Relaxed structures from a DFT study of HBr adsorbed on bare CoSi2(111), ending in a Si-Co-Si trilayer

They can include metastable forms and reference structures, such as a clean host or a free molecule. Learned potentials proposed many of the starting structures, and made any amorphous part.

A slab (BrCo27HSi54), relaxed in r2SCAN+rVV10 with the first 27 atoms held:
83
Lattice="11.2586 0 0 -5.6293 9.7502 0 0 0 25" pbc="T T F"
Si 0 0 5
Si 3.753 0 5
Si 7.506 0 5
Si -1.876 3.25 5
Si 1.876 3.25 5
Si 5.629 3.25 5
Si -3.753 6.5 5
Si 0 6.5 5
Si 3.753 6.5 5
Co 0 2.167 5.766
Co 3.753 2.167 5.766
Co 7.506 2.167 5.766
Co -1.876 5.417 5.766
Co 1.876 5.417 5.766
Co 5.629 5.417 5.766
Co -3.753 8.667 5.766
Co 0 8.667 5.766
Co 3.753 8.667 5.766
Si 1.876 1.083 6.532
Si 5.629 1.083 6.532
Si 9.382 1.083 6.532
Si 0 4.333 6.532
Si 3.753 4.333 6.532
Si 7.506 4.333 6.532
Si -1.876 7.583 6.532
Si 1.876 7.583 6.532
Si 5.629 7.583 6.532
Si 0.005 2.163 8.041
Si 3.757 2.162 8.041
Si 7.51 2.161 8.042
Si -1.871 5.412 8.042
Si 1.881 5.414 8.041
Si 5.633 5.413 8.043
Si -3.748 8.662 8.041
Si 0.005 8.662 8.041
Si 3.758 8.664 8.041
Co 1.881 1.078 8.844
Co 5.633 1.078 8.844
Co 9.387 1.08 8.844
Co 0.006 4.33 8.843
Co 3.756 4.329 8.843
Co 7.51 4.329 8.843
Co -1.871 7.579 8.844
Co 1.882 7.581 8.844
Co 5.634 7.58 8.843
Si -1.871 3.247 9.634
Si 1.88 3.246 9.634
Si 5.632 3.246 9.633
Si -3.749 6.496 9.633
Si 0.005 6.497 9.635
Si 3.757 6.497 9.634
Si -5.626 9.746 9.636
Si -1.873 9.745 9.636
Si 1.881 9.747 9.636
Si 1.887 1.078 11.139
Si 5.64 1.076 11.14
Si 9.393 1.076 11.139
Si 0.012 4.326 11.138
Si 3.761 4.326 11.137
Si 7.516 4.326 11.139
Si -1.866 7.577 11.14
Si 1.887 7.578 11.139
Si 5.641 7.578 11.139
Co -1.867 3.244 11.928
Co 1.885 3.244 11.93
Co 5.638 3.244 11.928
Co -3.744 6.493 11.933
Co 0.01 6.494 11.929
Co 3.762 6.495 11.928
Co -5.62 9.744 11.931
Co -1.868 9.744 11.931
Co 1.886 9.745 11.931
Si 0.006 2.163 12.589
Si 3.759 2.163 12.589
Si 7.512 2.164 12.592
Si -1.866 5.41 12.58
Si 1.883 5.413 12.589
Si 5.631 5.411 12.579
Si -3.747 8.664 12.585
Si 0.006 8.662 12.59
Si 3.76 8.663 12.59
H 7.525 6.339 14.591
Br 7.485 6.194 16.026

A slab (BrCo27HSi54), relaxed in r2SCAN+rVV10 with the first 27 atoms held:
83
Lattice="11.2586 0 0 -5.6293 9.7502 0 0 0 25" pbc="T T F"
Si 0 0 5
Si 3.753 0 5
Si 7.506 0 5
Si -1.876 3.25 5
Si 1.876 3.25 5
Si 5.629 3.25 5
Si -3.753 6.5 5
Si 0 6.5 5
Si 3.753 6.5 5
Co 0 2.167 5.766
Co 3.753 2.167 5.766
Co 7.506 2.167 5.766
Co -1.876 5.417 5.766
Co 1.876 5.417 5.766
Co 5.629 5.417 5.766
Co -3.753 8.667 5.766
Co 0 8.667 5.766
Co 3.753 8.667 5.766
Si 1.876 1.083 6.532
Si 5.629 1.083 6.532
Si 9.382 1.083 6.532
Si 0 4.333 6.532
Si 3.753 4.333 6.532
Si 7.506 4.333 6.532
Si -1.876 7.583 6.532
Si 1.876 7.583 6.532
Si 5.629 7.583 6.532
Si -0.011 2.181 8.045
Si 3.759 2.169 8.042
Si 7.515 2.171 8.028
Si -1.873 5.415 8.034
Si 1.876 5.423 8.04
Si 5.633 5.415 8.032
Si -3.742 8.653 8.045
Si 0.009 8.666 8.039
Si 3.742 8.659 8.043
Co 1.872 1.08 8.83
Co 5.645 1.082 8.84
Co 9.377 1.08 8.841
Co 3.756 4.336 8.835
Co 7.511 4.334 8.827
Co 5.631 7.579 8.837
Co 0 4.351 8.861
Co -1.851 7.572 8.867
Co 1.862 7.579 8.88
Si 3.759 0.002 9.588
Si -1.877 3.249 9.642
Si 1.879 3.252 9.625
Si 5.636 3.259 9.624
Si -3.75 6.497 9.626
Si 3.754 6.501 9.641
Si 5.626 9.746 9.63
Si 0.007 6.492 9.712
Si 1.881 9.746 9.662
Si 1.875 1.076 11.124
Si 5.645 1.136 11.113
Si 9.382 1.081 11.125
Si 3.775 4.325 11.12
Si 7.501 4.347 11.1
Si 5.635 7.573 11.128
Si 0.001 4.333 11.156
Si -1.861 7.57 11.16
Si 1.868 7.601 11.177
Co 3.77 0.012 11.871
Co 11.253 0.002 11.93
Co 1.876 3.233 11.92
Co 9.38 3.231 11.943
Co 5.648 3.262 11.934
Co -3.744 6.509 11.926
Co 3.748 6.504 11.94
Co 7.502 0.019 12.015
Co 0.002 6.461 12.083
Si -0.018 8.728 12.541
Si 0.001 2.155 12.586
Si 3.761 2.179 12.568
Si 7.506 2.216 12.612
Si 1.957 5.348 12.562
Si -1.957 5.353 12.565
Si 5.629 5.426 12.61
Si -3.759 8.678 12.565
Si 3.787 8.653 12.575
H 7.477 0.687 13.449
Br -0.021 7.345 14.445

A slab (BrCo27HSi54), relaxed in rev-vdW-DF2 with the first 27 atoms held:
83
Lattice="11.3464 0 0 -5.6732 9.8263 0 0 0 25.195" pbc="T T F"
Si 0 0 5.039
Si 3.782 0 5.039
Si 7.564 0 5.039
Si -1.891 3.275 5.039
Si 1.891 3.275 5.039
Si 5.673 3.275 5.039
Si -3.782 6.551 5.039
Si 0 6.551 5.039
Si 3.782 6.551 5.039
Co 0 2.184 5.811
Co 3.782 2.184 5.811
Co 7.565 2.184 5.811
Co -1.891 5.459 5.811
Co 1.891 5.459 5.811
Co 5.673 5.459 5.811
Co -3.782 8.735 5.811
Co 0 8.735 5.811
Co 3.782 8.735 5.811
Si 1.891 1.091 6.583
Si 5.673 1.091 6.583
Si 9.455 1.091 6.583
Si 0 4.367 6.583
Si 3.782 4.367 6.583
Si 7.564 4.367 6.583
Si -1.891 7.642 6.583
Si 1.891 7.642 6.583
Si 5.673 7.642 6.583
Si 0.005 2.181 8.103
Si 3.787 2.18 8.102
Si 7.569 2.18 8.102
Si -1.886 5.456 8.103
Si 1.896 5.456 8.103
Si 5.678 5.456 8.102
Si -3.777 8.731 8.103
Si 0.005 8.732 8.103
Si 3.787 8.731 8.103
Co 1.896 1.089 8.916
Co 5.678 1.089 8.915
Co 9.46 1.089 8.916
Co 0.005 4.364 8.916
Co 3.787 4.364 8.916
Co 7.569 4.364 8.915
Co -1.886 7.639 8.916
Co 1.896 7.639 8.916
Co 5.678 7.64 8.916
Si -1.886 3.272 9.725
Si 1.896 3.272 9.725
Si 5.678 3.272 9.724
Si -3.777 6.548 9.725
Si 0.005 6.548 9.726
Si 3.787 6.548 9.725
Si -5.668 9.823 9.726
Si -1.886 9.823 9.725
Si 1.896 9.823 9.725
Si 1.9 1.085 11.232
Si 5.683 1.088 11.231
Si 9.466 1.085 11.232
Si 0.01 4.362 11.232
Si 3.794 4.36 11.231
Si 7.572 4.36 11.231
Si -1.881 7.636 11.232
Si 1.9 7.636 11.232
Si 5.683 7.637 11.232
Co -1.883 3.27 12.037
Co 1.899 3.27 12.037
Co 5.682 3.27 12.036
Co -3.774 6.546 12.037
Co 0.008 6.546 12.045
Co 3.791 6.546 12.037
Co -5.665 9.821 12.039
Co -1.883 9.821 12.037
Co 1.9 9.821 12.037
Si 0.005 2.181 12.731
Si 3.788 2.18 12.73
Si 7.569 2.18 12.73
Si -1.89 5.453 12.722
Si 1.901 5.453 12.721
Si 5.678 5.455 12.73
Si -3.776 8.731 12.731
Si 0.005 8.736 12.721
Si 3.787 8.731 12.731
H 0.011 6.551 14.667
Br 0.01 6.557 16.129

A slab (BrCo27HSi54), relaxed in vdW-DF2 with the first 27 atoms held:
83
Lattice="11.6053 0 0 -5.8027 10.0505 0 0 0 25.77" pbc="T T F"
Si 0 0 5.154
Si 3.869 0 5.154
Si 7.737 0 5.154
Si -1.934 3.35 5.154
Si 1.934 3.35 5.154
Si 5.802 3.35 5.154
Si -3.869 6.7 5.154
Si 0 6.7 5.154
Si 3.869 6.7 5.154
Co 0 2.234 5.944
Co 3.869 2.234 5.944
Co 7.737 2.234 5.944
Co -1.934 5.584 5.944
Co 1.934 5.584 5.944
Co 5.802 5.584 5.944
Co -3.869 8.934 5.944
Co 0 8.934 5.944
Co 3.869 8.934 5.944
Si 1.934 1.116 6.733
Si 5.802 1.116 6.733
Si 9.671 1.116 6.733
Si 0 4.466 6.733
Si 3.869 4.466 6.733
Si 7.737 4.466 6.733
Si -1.934 7.817 6.733
Si 1.934 7.817 6.733
Si 5.802 7.817 6.733
Si 0.005 2.231 8.281
Si 3.873 2.23 8.281
Si 7.742 2.23 8.281
Si -1.929 5.58 8.281
Si 1.939 5.58 8.281
Si 5.808 5.58 8.281
Si -3.862 8.93 8.281
Si 0.005 8.93 8.281
Si 3.873 8.93 8.281
Co 1.939 1.113 9.125
Co 5.808 1.113 9.124
Co 9.676 1.113 9.125
Co 0.005 4.465 9.125
Co 3.873 4.464 9.124
Co 7.742 4.464 9.124
Co -1.928 7.813 9.125
Co 1.938 7.813 9.125
Co 5.808 7.814 9.125
Si -1.929 3.347 9.968
Si 1.939 3.347 9.967
Si 5.808 3.347 9.966
Si -3.863 6.697 9.967
Si 0.005 6.697 9.972
Si 3.873 6.697 9.967
Si -5.798 10.047 9.969
Si -1.929 10.047 9.967
Si 1.939 10.047 9.967
Si 1.945 1.11 11.501
Si 5.814 1.111 11.5
Si 9.683 1.11 11.502
Si 0.011 4.461 11.501
Si 3.881 4.459 11.5
Si 7.747 4.46 11.5
Si -1.922 7.81 11.501
Si 1.944 7.81 11.501
Si 5.814 7.811 11.501
Co -1.924 3.344 12.323
Co 1.944 3.344 12.323
Co 5.812 3.344 12.323
Co -3.859 6.695 12.323
Co 0.01 6.694 12.334
Co 3.878 6.695 12.323
Co -5.793 10.045 12.325
Co -1.925 10.045 12.323
Co 1.944 10.044 12.323
Si 1.943 5.578 13.05
Si 0.005 8.935 13.05
Si 0.005 2.231 13.056
Si 3.873 2.231 13.055
Si 7.742 2.23 13.055
Si -1.933 5.578 13.05
Si 5.807 5.58 13.055
Si -3.863 8.931 13.057
Si 3.873 8.93 13.056
H 0.014 6.699 15.289
Br 0.015 6.707 16.739

A slab (BrCo27HSi54), relaxed in rev-vdW-DF2 with the first 27 atoms held:
83
Lattice="11.3464 0 0 -5.6732 9.8263 0 0 0 25.195" pbc="T T F"
Si 0 0 5.039
Si 3.782 0 5.039
Si 7.564 0 5.039
Si -1.891 3.275 5.039
Si 1.891 3.275 5.039
Si 5.673 3.275 5.039
Si -3.782 6.551 5.039
Si 0 6.551 5.039
Si 3.782 6.551 5.039
Co 0 2.184 5.811
Co 3.782 2.184 5.811
Co 7.565 2.184 5.811
Co -1.891 5.459 5.811
Co 1.891 5.459 5.811
Co 5.673 5.459 5.811
Co -3.782 8.735 5.811
Co 0 8.735 5.811
Co 3.782 8.735 5.811
Si 1.891 1.091 6.583
Si 5.673 1.091 6.583
Si 9.455 1.091 6.583
Si 0 4.367 6.583
Si 3.782 4.367 6.583
Si 7.564 4.367 6.583
Si -1.891 7.642 6.583
Si 1.891 7.642 6.583
Si 5.673 7.642 6.583
Si -0.011 2.196 8.106
Si 3.786 2.184 8.103
Si 7.574 2.188 8.089
Si -1.886 5.459 8.095
Si 1.89 5.467 8.103
Si 5.675 5.459 8.094
Si -3.77 8.722 8.106
Si 0.008 8.736 8.101
Si 3.77 8.728 8.105
Co 1.885 1.088 8.902
Co 5.69 1.092 8.911
Co 9.45 1.087 8.917
Co 0.001 4.383 8.934
Co 3.784 4.37 8.906
Co 7.569 4.37 8.898
Co -1.865 7.632 8.938
Co 5.675 7.64 8.909
Co 1.876 7.64 8.954
Si 3.788 0.002 9.687
Si -1.891 3.275 9.728
Si 1.894 3.275 9.716
Si 5.679 3.284 9.708
Si -3.779 6.551 9.713
Si 3.783 6.551 9.728
Si 5.671 9.822 9.722
Si 0.007 6.542 9.8
Si 1.894 9.822 9.754
Si 1.894 1.08 11.214
Si 5.689 1.146 11.203
Si 9.45 1.085 11.223
Si 0 4.365 11.248
Si 3.804 4.356 11.212
Si 7.559 4.385 11.188
Si 5.679 7.633 11.22
Si -1.875 7.63 11.251
Si 1.878 7.66 11.273
Co 3.803 0.012 11.989
Co 11.341 0.002 12.04
Co 1.891 3.255 12.03
Co 5.693 3.29 12.037
Co 9.451 3.254 12.046
Co -3.775 6.563 12.032
Co 3.776 6.554 12.043
Co 7.556 0.012 12.128
Co 0.002 6.506 12.179
Si 0.001 2.173 12.719
Si 3.792 2.193 12.71
Si 7.562 2.24 12.743
Si -1.975 5.394 12.696
Si 1.972 5.387 12.694
Si 5.672 5.47 12.741
Si 3.817 8.719 12.708
Si -3.785 8.75 12.709
Si -0.023 8.795 12.676
H 7.54 0.705 13.571
Br -0.021 7.343 14.58

A slab (BrCo27HSi54), relaxed in vdW-DF2 with the first 27 atoms held:
83
Lattice="11.6053 0 0 -5.8027 10.0505 0 0 0 25.77" pbc="T T F"
Si 0 0 5.154
Si 3.869 0 5.154
Si 7.737 0 5.154
Si -1.934 3.35 5.154
Si 1.934 3.35 5.154
Si 5.802 3.35 5.154
Si -3.869 6.7 5.154
Si 0 6.7 5.154
Si 3.869 6.7 5.154
Co 0 2.234 5.944
Co 3.869 2.234 5.944
Co 7.737 2.234 5.944
Co -1.934 5.584 5.944
Co 1.934 5.584 5.944
Co 5.802 5.584 5.944
Co -3.869 8.934 5.944
Co 0 8.934 5.944
Co 3.869 8.934 5.944
Si 1.934 1.116 6.733
Si 5.802 1.116 6.733
Si 9.671 1.116 6.733
Si 0 4.466 6.733
Si 3.869 4.466 6.733
Si 7.737 4.466 6.733
Si -1.934 7.817 6.733
Si 1.934 7.817 6.733
Si 5.802 7.817 6.733
Si -0.012 2.24 8.284
Si 3.873 2.232 8.282
Si 7.748 2.244 8.265
Si -1.925 5.585 8.274
Si 1.933 5.59 8.284
Si 5.804 5.585 8.273
Si -3.854 8.921 8.284
Si 0.009 8.943 8.281
Si 3.857 8.927 8.283
Co 1.929 1.11 9.108
Co 5.824 1.124 9.12
Co 9.662 1.11 9.128
Co 0.003 4.476 9.143
Co 3.87 4.467 9.117
Co 7.744 4.474 9.102
Co -1.905 7.808 9.147
Co 5.804 7.816 9.118
Co 1.919 7.814 9.164
Si 3.877 0.004 9.925
Si 5.811 3.363 9.948
Si -3.865 6.704 9.947
Si 1.94 3.344 9.957
Si 9.669 3.346 9.967
Si 0.007 6.687 10.033
Si 3.872 6.7 9.965
Si 1.934 10.043 10.004
Si 5.802 10.048 9.964
Si 7.737 4.506 11.443
Si 1.941 1.098 11.479
Si 9.658 1.108 11.492
Si 5.825 1.187 11.467
Si -0.001 4.454 11.515
Si 3.891 4.453 11.483
Si -1.911 7.806 11.521
Si 1.92 7.839 11.542
Si 5.809 7.809 11.489
Co 3.898 0.016 12.273
Co 11.598 0.006 12.327
Co 1.937 3.321 12.318
Co 9.658 3.322 12.333
Co 5.835 3.374 12.322
Co -3.857 6.724 12.313
Co 3.859 6.704 12.328
Co 7.721 0.002 12.422
Co 0.008 6.648 12.434
Si 0 2.224 13.038
Si 3.884 2.245 13.033
Si -2.024 5.511 13.01
Si 2.025 5.496 13.014
Si 3.913 8.913 13.027
Si -3.873 8.961 13.034
Si -0.031 8.983 12.992
Si 7.732 2.303 13.081
Si 5.8 5.603 13.058
H 7.707 0.812 13.859
Br -0.023 7.616 15.024
